Relaxed crystal structures

UPdSn (P63/mmc), relaxed in r2SCAN:
{"group": "P6_3/mmc", "cell": {"a": 4.948, "c": 5.916}, "sites": [["U", "2a", 0, 0, 0], ["Pd", "2c", "1/3", "2/3", 0.25], ["Sn", "2d", "1/3", "2/3", 0.75]]}

UPdSb (P63mc), relaxed in r2SCAN:
{"group": "P6_3mc", "cell": {"a": 4.653, "c": 7.533}, "sites": [["U", "2a", 0, 0, 0.25], ["Pd", "2b", "1/3", "2/3", 0.4325], ["Sb", "2b", "1/3", "2/3", 0.0173]]}

URuSb (P-62m), relaxed in PBE:
{"group": "P-62m", "cell": {"a": 7.371, "c": 3.994}, "sites": [["U", "3g", 0.5854, 0, 0.5], ["Sb", "3f", 0.2576, 0, 0], ["Ru", "2c", "1/3", "2/3", 0], ["Ru", "1b", 0, 0, 0.5]]}

UPtAs (P63mc), relaxed in r2SCAN:
{"group": "P6_3mc", "cell": {"a": 4.324, "c": 7.809}, "sites": [["U", "2a", 0, 0, 0.25], ["Pt", "2b", "1/3", "2/3", 0.4829], ["As", "2b", "1/3", "2/3", 0.0119]]}

UPtAs (P63/mmc), relaxed in r2SCAN:
{"group": "P6_3/mmc", "cell": {"a": 4.314, "c": 15.63}, "sites": [["U", "2a", 0, 0, 0], ["U", "2b", 0, 0, 0.25], ["Pt", "4f", "1/3", "2/3", 0.1419], ["As", "4f", "1/3", "2/3", 0.6147]]}

UPtAs (Cc), relaxed in r2SCAN:
{"group": "Cc", "cell": {"a": 5.842, "b": 5.836, "c": 8.028, "beta": 110.62}, "sites": [["U", "4a", 0, 0.1351, 0], ["Pt", "4a", 0.0472, 0.3693, 0.6648], ["As", "4a", 0.4297, 0.1635, 0.8367]]}

UPdAs (P63/mmc), relaxed in r2SCAN:
{"group": "P6_3/mmc", "cell": {"a": 4.343, "c": 7.789}, "sites": [["U", "2a", 0, 0, 0], ["Pd", "2c", "1/3", "2/3", 0.25], ["As", "2d", "1/3", "2/3", 0.75]]}

UGeAs (P4/nmm), relaxed in r2SCAN:
{"group": "P4/nmm", "origin": 2, "cell": {"a": 3.999, "c": 8.17}, "sites": [["Ge", "2a", 0.75, 0.25, 0], ["U", "2c", 0.25, 0.25, 0.2921], ["As", "2c", 0.25, 0.25, 0.6504]]}

UPtGe (Imm2), relaxed in r2SCAN:
{"group": "Imm2", "cell": {"a": 4.375, "b": 7.252, "c": 7.582}, "sites": [["U", "2a", 0, 0, 0.535], ["U", "2b", 0, 0.5, 0.4791], ["Pt", "4d", 0, 0.2144, 0.1751], ["Ge", "4d", 0, 0.2848, 0.8458]]}

UPtAs (P-3m1), relaxed in r2SCAN:
{"group": "P-3m1", "cell": {"a": 4.265, "c": 8.031}, "sites": [["U", "1a", 0, 0, 0], ["U", "1b", 0, 0, 0.5], ["Pt", "2d", "1/3", "2/3", 0.2223], ["As", "2d", "1/3", "2/3", 0.7271]]}
